Relaxed structures from a DFT study of these cases:
- the reaction Zr* + F* + H(Me2amd)(g) → Zr(Me2amd)* + HF(g) (Me2amd = N,N'-dimethylacetamidinate) at the added Zr atom (originally bonded to 6 F) on β-ZrF4(100) with one added ZrF4 unit
- the reaction Zr(Me2amd)* + 3 F* → ZrF3(Me2amd)(g) (Me2amd = N,N'-dimethylacetamidinate) at the added Zr atom (originally bonded to 6 F) on β-ZrF4(100) with one added ZrF4 unit
- the reaction Zr* + 4 F* → ZrF4(g) at the added Zr atom (originally bonded to 6 F) on β-ZrF4(100) with one added ZrF4 unit
- the reaction Zr* + 4 F* + H(Me2amd)(g) → ZrF3(Me2amd)(g) + HF(g) (Me2amd = N,N'-dimethylacetamidinate) at the added Zr atom (originally bonded to 6 F) on β-ZrF4(100) with one added ZrF4 unit
- the etch reaction ZrF4(s) + H(Me2amd)(g) → ZrF3(Me2amd)(g) + HF(g) (Me2amd = N,N'-dimethylacetamidinate) of bulk ZrF4 (C2/c)
- the added Zr atom (originally bonded to 6 F) carrying 1 Me2amd (the surface has 1 F fewer; Me2amd = N,N'-dimethylacetamidinate) on β-ZrF4(100) with one added ZrF4 unit

They can include metastable forms and reference structures, such as a clean host or a free molecule. Learned potentials proposed many of the starting structures, and made any amorphous part.

A slab (C4F131H9N2Zr33), relaxed in r2SCAN+rVV10 with the first 54 atoms held:
179
Lattice="12.5928 0 0 3.1541 12.1914 0 0 0 35" pbc="T T F"
F 8.293 0.229 6.013
F 3.203 1.425 6
F 3.574 6.325 6.014
F 11.076 7.521 6
F 10.513 4.226 6.604
F 6.764 6.041 6.618
F 5.794 10.322 6.604
F 14.638 12.137 6.617
F 1.495 4.386 6.896
F 9.369 10.482 6.896
F 5.878 0.895 7.079
F 13.751 6.991 7.079
F 4.005 3.724 7.285
F 11.879 9.819 7.285
Zr 4.113 1.719 7.613
Zr 2.83 5.574 7.57
Zr 11.987 7.815 7.613
Zr 10.704 11.67 7.57
F 10.845 2.102 8.087
F 6.126 8.197 8.088
F 8.74 5.354 8.188
F 4.021 11.45 8.188
F 11.486 5.972 8.32
F 6.767 12.068 8.32
F 4.787 5.819 8.4
F 12.66 11.915 8.4
Zr 11.532 0.152 8.48
Zr 10.416 4.125 8.471
Zr 6.812 6.248 8.48
Zr 5.697 10.221 8.471
F 7.436 0.999 9.049
F 2.662 2.151 9
F 2.717 7.094 9.049
F 10.536 8.247 9.001
F 0.376 1.393 9.327
F 5.309 2.244 9.284
F 8.855 3.015 9.265
F 12.305 3.808 9.312
F 6.688 4.335 9.289
F 8.249 7.488 9.327
F 13.182 8.34 9.285
F 4.135 9.111 9.265
F 7.586 9.904 9.312
F 14.561 10.431 9.289
F 2.225 4.56 9.396
F 10.1 10.656 9.396
F 10.72 0.757 10.428
Zr 7.088 2.545 10.386
Zr 1.327 2.974 10.4
F 10.132 5.055 10.414
F 6.001 6.853 10.428
Zr 2.369 8.641 10.386
Zr 9.201 9.069 10.4
F 5.413 11.15 10.414
F 14.06 7.059 11.436
F 11.025 9.442 11.408
F 6.196 0.979 11.455
F 1.841 1.195 11.456
F 8.641 1.622 11.486
F 3.1 3.362 11.489
F 5.62 3.502 11.549
F 8.039 4.022 11.47
F 9.71 7.303 11.457
F 3.922 7.738 11.51
F 7.547 8.559 11.55
F 3.322 10.138 11.475
F 8.679 10.734 11.54
F 12.288 2.455 11.566
F 13.411 4.637 11.556
F 13.518 9.579 11.573
F 12.229 0.096 12.349
Zr 9.382 5.383 12.334
F 7.492 6.168 12.297
Zr 4.671 11.485 12.35
Zr 10.607 1.465 12.365
F 10.303 3.483 12.37
Zr 5.89 7.559 12.368
F 5.583 9.595 12.42
F 5.089 5.704 12.815
F 11.391 5.686 12.767
F 6.678 11.813 12.76
F 13.006 11.78 12.786
F 10.599 11.344 12.996
Zr 12.148 9.923 13.125
F 4.629 1.798 13.182
Zr 4.303 3.81 13.17
F 2.684 5.179 13.204
Zr 13.392 5.993 13.177
F 12.446 7.895 13.194
Zr 8.694 12.093 13.169
F 10.409 9.025 13.818
F 2.218 7.435 13.858
F 1.498 0.611 13.989
F 9.287 1.798 13.973
F 2.623 2.798 13.973
F 6.264 3.631 14.045
F 13.054 4.024 14.031
F 8.661 4.322 14.017
F 9.359 6.713 13.953
F 4.634 7.948 14.048
F 7.142 7.882 14.018
F 8.348 10.216 14.029
F 6.906 1.223 14.071
F 11.796 1.839 14.085
F 13.997 9.759 14.14
F 3.877 10.407 14.073
F 4.874 0.238 15.143
Zr 0.977 2.308 15.121
F 4.179 4.454 15.125
F 12.845 6.259 15.109
Zr 8.887 8.403 15.084
Zr 3.051 8.799 15.119
F 11.88 10.8 15.091
Zr 7.845 2.752 15.151
F 10.752 7.677 15.818
F 9.626 3.123 16.147
F 3.531 6.933 16.104
F 7.264 9.189 16.112
F 0.21 0.682 16.236
F 2.646 1.427 16.216
F 1.919 3.81 16.224
F 14.011 8.207 16.231
F 9.711 9.969 16.244
F 8.275 0.927 16.255
F 6.107 2.314 16.302
F 7.503 4.378 16.425
F 8.349 6.939 16.442
F 15.033 10.416 16.439
F 12.169 3.073 16.478
F 4.63 9.191 16.47
Zr 3.345 5.109 17.046
Zr 11.174 11.183 17.024
Zr 4.533 1.194 17.05
Zr 12.353 7.237 17.14
F 11.448 5.408 17.244
F 5.415 5.455 17.161
F 12.153 9.405 17.176
F 6.84 11.484 17.216
F 14.062 5.916 17.329
F 6.274 0.026 17.428
F 4.04 3.171 17.472
F 13.088 11.769 17.675
F 6.202 7.612 17.939
Zr 6.138 9.683 17.859
Zr 15.177 11.827 17.888
Zr 10.72 3.501 17.967
Zr 7.314 5.816 17.972
F 4.506 11.207 18.037
F 9.196 4.924 18.246
F 10.593 7.705 18.279
F 11.759 1.54 18.445
F 8.087 9.534 18.489
F 9.347 2.366 18.679
F 10.602 10.472 18.847
F 4.384 1.079 18.926
F 3.462 5.361 18.911
F 13.047 7.558 18.887
F 8.232 7.087 19.324
F 6.72 4.774 19.422
F 11.68 4.013 19.528
F 14.961 11.061 19.598
F 5.627 9.523 19.664
Zr 9.591 8.704 19.874
H 13.471 9.206 20.588
H 12.465 10.657 20.556
N 11.418 8.926 21.003
F 8.503 9.68 21.09
C 12.629 9.71 21.065
H 8.838 5.541 21.193
N 10.156 7.14 21.246
H 10.535 5.057 21.29
H 13.177 6.641 21.33
C 11.351 7.682 21.478
C 9.803 5.791 21.631
C 12.496 6.979 22.117
H 12.897 9.94 22.101
H 9.701 5.712 22.718
H 12.169 6.114 22.689
H 13.053 7.658 22.761

A slab (C4F131H9N2Zr33), relaxed in r2SCAN+rVV10 with the first 54 atoms held:
179
Lattice="12.5928 0 0 3.1541 12.1914 0 0 0 35" pbc="T T F"
F 8.293 0.229 6.013
F 3.203 1.425 6
F 3.574 6.325 6.014
F 11.076 7.521 6
F 10.513 4.226 6.604
F 6.764 6.041 6.618
F 5.794 10.322 6.604
F 14.638 12.137 6.617
F 1.495 4.386 6.896
F 9.369 10.482 6.896
F 5.878 0.895 7.079
F 13.751 6.991 7.079
F 4.005 3.724 7.285
F 11.879 9.819 7.285
Zr 4.113 1.719 7.613
Zr 2.83 5.574 7.57
Zr 11.987 7.815 7.613
Zr 10.704 11.67 7.57
F 10.845 2.102 8.087
F 6.126 8.197 8.088
F 8.74 5.354 8.188
F 4.021 11.45 8.188
F 11.486 5.972 8.32
F 6.767 12.068 8.32
F 4.787 5.819 8.4
F 12.66 11.915 8.4
Zr 11.532 0.152 8.48
Zr 10.416 4.125 8.471
Zr 6.812 6.248 8.48
Zr 5.697 10.221 8.471
F 7.436 0.999 9.049
F 2.662 2.151 9
F 2.717 7.094 9.049
F 10.536 8.247 9.001
F 0.376 1.393 9.327
F 5.309 2.244 9.284
F 8.855 3.015 9.265
F 12.305 3.808 9.312
F 6.688 4.335 9.289
F 8.249 7.488 9.327
F 13.182 8.34 9.285
F 4.135 9.111 9.265
F 7.586 9.904 9.312
F 14.561 10.431 9.289
F 2.225 4.56 9.396
F 10.1 10.656 9.396
F 10.72 0.757 10.428
Zr 7.088 2.545 10.386
Zr 1.327 2.974 10.4
F 10.132 5.055 10.414
F 6.001 6.853 10.428
Zr 2.369 8.641 10.386
Zr 9.201 9.069 10.4
F 5.413 11.15 10.414
F 14.061 7.054 11.43
F 11.019 9.427 11.412
F 6.187 0.982 11.453
F 1.844 1.196 11.457
F 8.639 1.622 11.486
F 3.099 3.368 11.492
F 8.038 4.024 11.469
F 9.709 7.299 11.451
F 3.925 7.738 11.51
F 3.322 10.139 11.475
F 8.666 10.735 11.535
F 12.288 2.457 11.565
F 5.617 3.499 11.55
F 13.416 4.634 11.566
F 7.549 8.556 11.551
F 13.519 9.579 11.573
F 12.232 0.099 12.348
Zr 9.382 5.384 12.331
F 7.488 6.166 12.302
Zr 10.608 1.467 12.363
F 10.301 3.482 12.367
Zr 5.891 7.559 12.369
F 5.585 9.597 12.419
Zr 4.672 11.486 12.351
F 5.086 5.702 12.821
F 11.39 5.681 12.773
F 6.678 11.814 12.771
F 13.01 11.782 12.773
F 10.597 11.342 12.95
Zr 12.15 9.929 13.121
F 4.631 1.796 13.2
Zr 4.303 3.809 13.175
F 2.685 5.184 13.232
Zr 13.391 5.998 13.181
F 12.441 7.893 13.181
Zr 8.699 12.091 13.166
F 2.217 7.458 13.829
F 9.359 6.729 13.936
F 10.436 9.037 13.86
F 1.495 0.608 13.993
F 9.29 1.798 13.973
F 2.609 2.799 13.963
F 6.275 3.626 14.035
F 13.047 4.033 14.047
F 8.666 4.332 14.019
F 4.642 7.949 14.048
F 7.142 7.891 14.021
F 8.358 10.208 14.03
F 6.917 1.211 14.069
F 11.798 1.842 14.085
F 3.873 10.401 14.072
F 13.972 9.761 14.161
F 11.852 10.885 15.047
Zr 0.975 2.312 15.123
Zr 7.851 2.756 15.149
F 4.194 4.414 15.14
F 12.857 6.275 15.118
Zr 8.89 8.397 15.092
Zr 3.051 8.79 15.116
F 4.896 0.226 15.152
F 10.711 7.63 15.842
F 9.627 3.139 16.137
F 3.524 6.892 16.054
F 7.262 9.169 16.143
F 0.218 0.689 16.242
F 2.664 1.433 16.203
F 1.925 3.808 16.235
F 14.051 8.191 16.243
F 8.266 0.949 16.27
F 6.103 2.299 16.294
F 9.698 9.974 16.253
F 7.474 4.366 16.431
F 8.306 6.919 16.422
F 15.054 10.419 16.419
F 12.17 3.078 16.489
F 4.624 9.136 16.503
Zr 4.537 1.187 17.044
F 12.154 9.411 17.021
Zr 11.182 11.19 16.995
Zr 3.353 5.106 17.054
F 5.422 5.516 17.156
Zr 12.364 7.252 17.163
F 6.834 11.473 17.173
F 11.47 5.416 17.331
F 14.074 5.918 17.368
F 6.277 0.019 17.476
F 4.063 3.165 17.486
F 13.097 11.764 17.638
Zr 6.129 9.697 17.862
Zr 15.17 11.814 17.886
Zr 10.722 3.478 17.986
Zr 7.328 5.81 17.978
F 4.509 11.199 18.012
F 6.236 7.638 18.08
F 9.171 4.863 18.229
F 10.613 7.777 18.288
F 11.783 1.523 18.459
F 8.071 9.591 18.525
F 9.348 2.3 18.633
F 13.102 7.724 18.835
F 10.73 10.432 18.828
F 4.315 1.041 18.922
F 3.499 5.349 18.916
F 8.386 7.037 19.271
F 6.689 4.81 19.442
F 11.59 3.957 19.594
F 14.96 11.012 19.576
F 5.695 9.699 19.711
Zr 9.593 8.757 19.873
H 10.306 12.177 20.591
H 5.466 0.357 20.948
F 10.96 8.065 20.98
N 9.18 10.509 21.093
C 9.466 11.919 21.234
H 6.028 8.055 21.446
N 8.063 8.636 21.4
H 7.218 6.751 21.531
C 8.128 9.936 21.679
C 7.001 7.767 21.854
H 6.73 11.511 21.91
H 9.752 12.161 22.262
C 7.14 10.69 22.5
H 6.324 10.057 22.835
H 6.936 7.76 22.946
H 7.637 11.133 23.366

A slab (C4F131H9N2Zr33), relaxed in r2SCAN+rVV10 with the first 54 atoms held:
179
Lattice="12.5928 0 0 3.1541 12.1914 0 0 0 35" pbc="T T F"
F 8.293 0.229 6.013
F 3.203 1.425 6
F 3.574 6.325 6.014
F 11.076 7.521 6
F 10.513 4.226 6.604
F 6.764 6.041 6.618
F 5.794 10.322 6.604
F 14.638 12.137 6.617
F 1.495 4.386 6.896
F 9.369 10.482 6.896
F 5.878 0.895 7.079
F 13.751 6.991 7.079
F 4.005 3.724 7.285
F 11.879 9.819 7.285
Zr 4.113 1.719 7.613
Zr 2.83 5.574 7.57
Zr 11.987 7.815 7.613
Zr 10.704 11.67 7.57
F 10.845 2.102 8.087
F 6.126 8.197 8.088
F 8.74 5.354 8.188
F 4.021 11.45 8.188
F 11.486 5.972 8.32
F 6.767 12.068 8.32
F 4.787 5.819 8.4
F 12.66 11.915 8.4
Zr 11.532 0.152 8.48
Zr 10.416 4.125 8.471
Zr 6.812 6.248 8.48
Zr 5.697 10.221 8.471
F 7.436 0.999 9.049
F 2.662 2.151 9
F 2.717 7.094 9.049
F 10.536 8.247 9.001
F 0.376 1.393 9.327
F 5.309 2.244 9.284
F 8.855 3.015 9.265
F 12.305 3.808 9.312
F 6.688 4.335 9.289
F 8.249 7.488 9.327
F 13.182 8.34 9.285
F 4.135 9.111 9.265
F 7.586 9.904 9.312
F 14.561 10.431 9.289
F 2.225 4.56 9.396
F 10.1 10.656 9.396
F 10.72 0.757 10.428
Zr 7.088 2.545 10.386
Zr 1.327 2.974 10.4
F 10.132 5.055 10.414
F 6.001 6.853 10.428
Zr 2.369 8.641 10.386
Zr 9.201 9.069 10.4
F 5.413 11.15 10.414
F 14.107 7.038 11.437
F 9.702 7.285 11.425
F 6.194 0.98 11.466
F 1.834 1.192 11.459
F 8.636 1.634 11.485
F 3.106 3.35 11.483
F 5.612 3.486 11.547
F 8.024 4.046 11.467
F 3.932 7.755 11.511
F 7.551 8.56 11.546
F 10.968 9.416 11.486
F 13.508 9.591 11.549
F 3.313 10.153 11.472
F 8.657 10.755 11.517
F 12.28 2.457 11.553
F 13.417 4.62 11.591
Zr 9.385 5.391 12.332
F 12.219 0.1 12.378
Zr 10.607 1.47 12.359
F 10.285 3.483 12.363
F 7.493 6.186 12.355
Zr 5.894 7.562 12.371
F 5.576 9.596 12.409
Zr 4.667 11.484 12.351
F 12.986 11.786 12.736
F 5.085 5.697 12.794
F 11.395 5.663 12.76
F 6.674 11.797 12.791
F 10.577 11.28 13.025
F 12.47 7.887 13.064
Zr 12.177 9.925 13.149
F 4.63 1.792 13.232
Zr 4.3 3.808 13.164
F 2.687 5.18 13.2
Zr 13.385 6.008 13.198
Zr 8.697 12.074 13.167
F 9.427 6.798 13.899
F 2.208 7.4 13.913
F 1.488 0.611 13.989
F 6.932 1.207 14.035
F 9.306 1.796 13.973
F 2.592 2.808 13.955
F 6.282 3.647 14.02
F 8.667 4.363 14.035
F 4.625 7.922 14.039
F 7.106 7.976 14.029
F 8.414 10.119 13.976
F 11.819 1.911 14.061
F 13.075 4.12 14.143
F 10.633 8.983 14.122
F 14.015 9.737 14.135
F 3.887 10.398 14.068
F 4.904 0.134 15.137
Zr 0.977 2.305 15.131
Zr 7.843 2.751 15.131
F 4.185 4.45 15.123
F 12.66 6.429 15.107
Zr 8.876 8.378 15.127
Zr 3.09 8.788 15.135
F 11.977 10.975 15.052
F 8.01 6.695 16.049
F 9.647 3.177 16.101
F 12.758 0.701 16.213
F 2.657 1.365 16.184
F 6.031 2.255 16.174
F 3.594 6.938 16.151
F 10.417 7.583 16.242
F 14.074 8.208 16.218
F 9.697 10.093 16.165
F 8.275 1 16.275
F 1.963 3.728 16.277
F 7.442 9.095 16.413
F 4.721 9.218 16.434
F 15.096 10.404 16.44
F 12.18 3.106 16.496
F 7.439 4.21 16.541
F 12.106 9.371 16.942
Zr 4.527 1.147 17.038
Zr 3.361 5.082 17.048
Zr 11.181 11.219 16.955
F 5.418 5.44 17.214
F 14.064 5.877 17.206
Zr 12.427 7.278 17.205
F 6.883 11.408 17.209
F 11.521 5.452 17.445
F 6.302 0.078 17.468
F 4.081 3.14 17.468
F 13.099 11.726 17.642
Zr 7.349 5.856 17.868
Zr 15.175 11.821 17.892
Zr 10.708 3.491 17.962
Zr 6.066 9.691 17.97
F 4.542 11.309 17.991
F 6.16 7.627 18.071
F 9.178 4.896 18.219
F 11.754 1.528 18.437
F 8.575 7.343 18.535
F 9.322 2.321 18.588
F 11.039 7.811 18.728
F 13.479 7.752 18.718
F 10.615 10.399 18.7
F 4.308 1.039 18.913
F 3.396 5.296 18.916
F 7.816 9.744 19.073
F 11.548 3.892 19.617
F 6.863 5.251 19.599
F 5.147 9.484 19.607
F 14.979 11.022 19.58
Zr 9.578 8.738 19.909
H 12.121 6.59 20.827
H 6.089 7.275 21.046
N 10.157 7.133 21.196
F 10.057 10.058 21.188
N 8.098 7.886 21.293
H 11.143 5.28 21.471
C 11.327 6.353 21.533
H 6.329 8.93 21.605
C 8.944 6.963 21.728
C 6.707 7.914 21.684
H 7.741 5.297 22.247
H 11.687 6.6 22.536
C 8.573 5.866 22.667
H 6.581 7.585 22.718
H 9.409 5.199 22.852
H 8.237 6.284 23.618

A molecule (C4F3H9N2Zr), relaxed in r2SCAN+rVV10:
19
C4F3H9N2Zr
Zr 1.935 -0.009 1.159
F 1.811 1.089 2.721
F 3.44 0.398 0.052
F 2.409 -1.724 1.898
N 0.398 1.096 -0.047
C 0.02 2.384 -0.576
C -0.351 0.014 -0.226
C -1.638 0.026 -0.984
N 0.182 -1.061 0.352
C -0.413 -2.376 0.331
H -0.04 2.38 -1.671
H -0.945 2.726 -0.187
H 0.769 3.12 -0.291
H -2.35 0.692 -0.492
H -2.077 -0.965 -1.059
H -1.475 0.423 -1.987
H 0.234 -3.049 0.891
H -1.402 -2.392 0.8
H -0.508 -2.772 -0.686
